Relaxed structures from a DFT study of the surface groups on AlN(0001), with OH on three in four of the top Al atoms and H2O on the rest

They can include metastable forms, forms that only their symmetry keeps from distorting, and reference structures, such as a clean host or a free molecule. Many lattices were held, and may come from another functional. Learned potentials proposed many of the starting structures, and made any amorphous part.

A slab (48 Al, 24 H, 48 N and 12 O atoms), relaxed in r2SCAN+rVV10 with the first 57 atoms held:
132
Lattice="10.7517 0 0 -5.3759 9.3113 0 0 0 21" pbc="T T F"
H -0.886 1.552 4.75
H 1.787 0.009 4.75
H 1.787 3.095 4.751
H 7.163 3.113 4.75
H 4.49 4.656 4.751
H 1.786 6.216 4.751
H 7.163 6.198 4.751
H -0.886 7.76 4.751
H 1.787 9.302 4.751
N 7.169 0.002 5.773
N 4.48 1.552 5.773
N 9.854 1.552 5.772
N 1.793 3.105 5.773
N 7.169 3.102 5.773
N -0.896 4.656 5.773
N 4.478 4.656 5.773
N -3.583 6.209 5.773
N 1.793 6.206 5.773
N -0.898 7.759 5.773
N 4.48 7.759 5.773
N -3.583 9.31 5.773
Al 3.62 0.064 6.338
Al 6.199 1.552 6.337
Al 3.621 3.04 6.337
Al -1.756 3.167 6.338
Al 0.823 4.655 6.337
Al -1.755 6.144 6.337
Al 3.62 6.271 6.337
Al 6.199 7.759 6.337
Al 3.621 9.248 6.338
Al 0.896 1.552 6.367
Al 6.272 4.655 6.367
Al 0.896 7.759 6.367
N 3.584 0 8.232
N 8.96 0 8.232
N 0.896 1.552 8.232
N 6.272 1.552 8.232
N -1.792 3.104 8.232
N 3.584 3.104 8.232
N 0.896 4.656 8.232
N 6.272 4.656 8.232
N -1.792 6.207 8.232
N 3.584 6.207 8.232
N -4.48 7.759 8.232
N 0.896 7.759 8.232
Al 1.792 0 8.821
Al 7.168 0 8.821
Al -0.896 1.552 8.821
Al 4.48 1.552 8.821
Al 1.792 3.104 8.821
Al 7.168 3.104 8.821
Al -0.896 4.656 8.821
Al 4.48 4.656 8.821
Al -3.584 6.207 8.821
Al 1.792 6.207 8.821
Al -0.896 7.759 8.821
Al 4.48 7.759 8.821
N 1.782 0.008 10.696
N 4.485 1.554 10.703
N 9.848 1.556 10.693
N 1.797 3.105 10.705
N 7.161 3.109 10.699
N -0.883 4.651 10.701
N 4.482 4.655 10.703
N -3.579 6.198 10.695
N 1.788 6.212 10.71
N -0.896 7.762 10.704
N 4.484 7.755 10.696
N 1.791 9.305 10.706
Al 3.576 0.01 11.296
Al 0.881 1.565 11.307
Al 6.277 1.556 11.318
Al 3.59 3.103 11.333
Al 8.952 3.111 11.318
Al 0.904 4.653 11.34
Al 6.269 4.657 11.332
Al -1.786 6.193 11.306
Al 3.587 6.207 11.319
Al -4.475 7.749 11.298
Al 0.893 7.758 11.322
Al 3.593 9.307 11.305
N 3.551 0.007 13.175
N 6.288 1.542 13.205
N 0.857 1.563 13.175
N 3.604 3.09 13.221
N 8.939 3.119 13.188
N 0.926 4.652 13.239
N 6.268 4.668 13.21
N -1.77 6.191 13.178
N 3.589 6.216 13.194
N -4.457 7.747 13.17
N 0.872 7.768 13.222
N 3.594 9.295 13.18
Al 1.755 0.011 13.708
Al -0.931 7.758 13.727
Al 4.49 1.525 13.821
Al 9.814 1.563 13.798
Al 1.803 3.071 13.832
Al 7.158 3.118 13.835
Al -0.884 4.636 13.834
Al 4.478 4.668 13.831
Al -3.563 6.205 13.808
Al 1.808 6.219 13.82
Al 4.506 7.754 13.803
Al 1.81 9.308 13.753
O 1.523 0.07 15.539
O 4.534 1.135 15.54
O 9.558 1.485 15.534
O -1.195 7.821 15.549
O 1.797 2.7 15.555
O 6.922 3.192 15.573
O -0.945 4.505 15.574
O 4.365 4.793 15.577
O -3.372 6.395 15.562
O 1.875 6.484 15.571
O 4.705 7.902 15.555
O 2.011 9.068 15.582
H 1.519 1.043 15.806
H -2.075 7.338 15.764
H 2.021 8.054 15.773
H -1.178 8.782 15.837
H -4.722 8.904 15.77
H 8.238 0.166 15.881
H 5.241 1.568 16.035
H -0.947 2.311 15.977
H 5.087 4.355 16.047
H -3.087 5.571 15.984
H 2.609 6.014 15.996
H 4.953 7.065 15.971
H 7.647 2.861 16.112
H 2.538 3.044 16.066
H -0.236 4.917 16.077

A slab (48 Al, 24 H, 48 N and 12 O atoms), relaxed in rev-vdW-DF2 with the first 57 atoms held:
132
Lattice="10.7517 0 0 -5.3759 9.3113 0 0 0 21" pbc="T T F"
H -0.886 1.552 4.75
H 1.787 0.009 4.75
H 1.787 3.095 4.751
H 7.163 3.113 4.75
H 4.49 4.656 4.751
H 1.786 6.216 4.751
H 7.163 6.198 4.751
H -0.886 7.76 4.751
H 1.787 9.302 4.751
N 7.169 0.002 5.773
N 4.48 1.552 5.773
N 9.854 1.552 5.772
N 1.793 3.105 5.773
N 7.169 3.102 5.773
N -0.896 4.656 5.773
N 4.478 4.656 5.773
N -3.583 6.209 5.773
N 1.793 6.206 5.773
N -0.898 7.759 5.773
N 4.48 7.759 5.773
N -3.583 9.31 5.773
Al 3.62 0.064 6.338
Al 6.199 1.552 6.337
Al 3.621 3.04 6.337
Al -1.756 3.167 6.338
Al 0.823 4.655 6.337
Al -1.755 6.144 6.337
Al 3.62 6.271 6.337
Al 6.199 7.759 6.337
Al 3.621 9.248 6.338
Al 0.896 1.552 6.367
Al 6.272 4.655 6.367
Al 0.896 7.759 6.367
N 3.584 0 8.232
N 8.96 0 8.232
N 0.896 1.552 8.232
N 6.272 1.552 8.232
N -1.792 3.104 8.232
N 3.584 3.104 8.232
N 0.896 4.656 8.232
N 6.272 4.656 8.232
N -1.792 6.207 8.232
N 3.584 6.207 8.232
N -4.48 7.759 8.232
N 0.896 7.759 8.232
Al 1.792 0 8.821
Al 7.168 0 8.821
Al -0.896 1.552 8.821
Al 4.48 1.552 8.821
Al 1.792 3.104 8.821
Al 7.168 3.104 8.821
Al -0.896 4.656 8.821
Al 4.48 4.656 8.821
Al -3.584 6.207 8.821
Al 1.792 6.207 8.821
Al -0.896 7.759 8.821
Al 4.48 7.759 8.821
N 1.781 0.009 10.709
N 4.485 1.554 10.716
N 9.847 1.557 10.706
N 1.797 3.105 10.719
N 7.16 3.11 10.712
N -0.882 4.651 10.715
N 4.482 4.655 10.717
N 1.788 6.212 10.723
N 7.173 6.197 10.708
N -0.896 7.762 10.717
N 4.485 7.755 10.708
N 1.791 9.305 10.719
Al 3.576 0.01 11.318
Al 0.881 1.565 11.331
Al 6.277 1.556 11.341
Al 8.951 3.112 11.341
Al -1.786 6.194 11.33
Al 3.587 6.207 11.343
Al -4.474 7.749 11.321
Al 0.893 7.758 11.346
Al 3.593 9.307 11.328
Al 3.591 3.103 11.358
Al 0.905 4.653 11.366
Al 6.268 4.657 11.358
N 3.552 0.008 13.21
N 6.288 1.543 13.24
N 0.855 1.565 13.212
N 8.936 3.121 13.223
N 6.267 4.669 13.249
N -1.769 6.19 13.215
N 3.588 6.217 13.23
N -4.456 7.745 13.205
N 3.596 9.294 13.215
N 3.604 3.09 13.258
N 0.926 4.651 13.277
N 0.873 7.767 13.259
Al 1.755 0.012 13.759
Al 9.81 1.564 13.844
Al -0.93 7.759 13.777
Al 1.811 9.308 13.8
Al 4.491 1.525 13.868
Al 1.803 3.071 13.881
Al 7.155 3.118 13.884
Al -0.884 4.635 13.881
Al 4.476 4.669 13.879
Al -3.562 6.205 13.858
Al 1.808 6.22 13.87
Al 4.507 7.753 13.85
O 1.522 0.073 15.603
O 4.536 1.133 15.603
O 9.525 1.489 15.594
O 1.798 2.699 15.62
O 6.893 3.191 15.635
O -0.945 4.487 15.636
O 4.353 4.798 15.641
O -3.361 6.391 15.627
O 1.872 6.479 15.638
O -1.181 7.828 15.614
O 4.719 7.904 15.617
O 2.007 9.077 15.646
H -2.073 7.343 15.836
H 2.024 8.052 15.844
H -4.735 8.896 15.834
H 8.238 0.201 15.943
H 1.525 1.061 15.87
H -1.156 8.807 15.896
H -0.984 2.331 16.035
H -3.07 5.555 16.046
H 4.963 7.054 16.035
H 5.259 1.57 16.092
H 2.549 3.051 16.131
H 5.082 4.348 16.112
H -0.235 4.918 16.143
H 2.616 5.998 16.06
H 7.614 2.841 16.185

A slab (48 Al, 24 H, 48 N and 12 O atoms), relaxed in PBEsol with the first 57 atoms held:
132
Lattice="10.7517 0 0 -5.3759 9.3113 0 0 0 21" pbc="T T F"
H -0.886 1.552 4.75
H 1.787 0.009 4.75
H 1.787 3.095 4.751
H 7.163 3.113 4.75
H 4.49 4.656 4.751
H 1.786 6.216 4.751
H 7.163 6.198 4.751
H -0.886 7.76 4.751
H 1.787 9.302 4.751
N 7.169 0.002 5.773
N 4.48 1.552 5.773
N 9.854 1.552 5.772
N 1.793 3.105 5.773
N 7.169 3.102 5.773
N -0.896 4.656 5.773
N 4.478 4.656 5.773
N -3.583 6.209 5.773
N 1.793 6.206 5.773
N -0.898 7.759 5.773
N 4.48 7.759 5.773
N -3.583 9.31 5.773
Al 3.62 0.064 6.338
Al 6.199 1.552 6.337
Al 3.621 3.04 6.337
Al -1.756 3.167 6.338
Al 0.823 4.655 6.337
Al -1.755 6.144 6.337
Al 3.62 6.271 6.337
Al 6.199 7.759 6.337
Al 3.621 9.248 6.338
Al 0.896 1.552 6.367
Al 6.272 4.655 6.367
Al 0.896 7.759 6.367
N 3.584 0 8.232
N 8.96 0 8.232
N 0.896 1.552 8.232
N 6.272 1.552 8.232
N -1.792 3.104 8.232
N 3.584 3.104 8.232
N 0.896 4.656 8.232
N 6.272 4.656 8.232
N -1.792 6.207 8.232
N 3.584 6.207 8.232
N -4.48 7.759 8.232
N 0.896 7.759 8.232
Al 1.792 0 8.821
Al 7.168 0 8.821
Al -0.896 1.552 8.821
Al 4.48 1.552 8.821
Al 1.792 3.104 8.821
Al 7.168 3.104 8.821
Al -0.896 4.656 8.821
Al 4.48 4.656 8.821
Al -3.584 6.207 8.821
Al 1.792 6.207 8.821
Al -0.896 7.759 8.821
Al 4.48 7.759 8.821
N 1.779 0.01 10.702
N 4.484 1.555 10.71
N 9.846 1.557 10.699
N 1.798 3.106 10.716
N 7.159 3.109 10.705
N -0.88 4.649 10.71
N 4.482 4.654 10.712
N -3.577 6.196 10.701
N 1.787 6.211 10.719
N -0.896 7.763 10.71
N 4.486 7.754 10.7
N 1.791 9.304 10.712
Al 3.573 0.01 11.305
Al 0.878 1.566 11.319
Al 6.277 1.554 11.33
Al 8.949 3.111 11.327
Al 6.27 4.657 11.346
Al -1.784 6.194 11.317
Al 3.588 6.208 11.327
Al -4.472 7.748 11.307
Al 0.892 7.758 11.336
Al 3.593 9.305 11.313
Al 3.591 3.103 11.351
Al 0.906 4.653 11.361
N 3.546 0.011 13.186
N 6.287 1.539 13.221
N 0.847 1.567 13.192
N 8.929 3.119 13.202
N 6.27 4.671 13.232
N -1.763 6.188 13.194
N 3.589 6.219 13.206
N -4.453 7.742 13.184
N 0.871 7.767 13.241
N 3.596 9.29 13.192
N 3.606 3.093 13.251
N 0.928 4.652 13.275
Al 1.751 0.013 13.739
Al 4.49 1.52 13.843
Al 9.802 1.561 13.817
Al -3.554 6.207 13.832
Al 1.812 6.228 13.844
Al -0.934 7.764 13.756
Al 4.511 7.754 13.82
Al 1.812 9.305 13.783
Al 1.801 3.063 13.861
Al 7.148 3.114 13.861
Al -0.89 4.63 13.854
Al 4.479 4.677 13.854
O 1.486 0.067 15.559
O 4.534 1.112 15.571
O 9.468 1.498 15.556
O 1.786 2.655 15.589
O 6.844 3.187 15.603
O -0.987 4.454 15.605
O 4.379 4.862 15.608
O -3.311 6.395 15.597
O 1.938 6.518 15.603
O -1.205 7.84 15.571
O 4.759 7.908 15.583
O 2.028 9.063 15.607
H 1.485 1.065 15.813
H -2.117 7.34 15.767
H 2.069 8.013 15.783
H -1.169 8.832 15.835
H -4.78 8.855 15.768
H 8.256 0.218 15.882
H 5.275 1.54 16.044
H -1.072 2.366 15.97
H -2.942 5.566 15.975
H 2.709 6.039 15.987
H 4.992 7.043 15.983
H 2.55 2.966 16.108
H 5.109 4.394 16.065
H -0.286 4.874 16.132
H 7.545 2.8 16.155
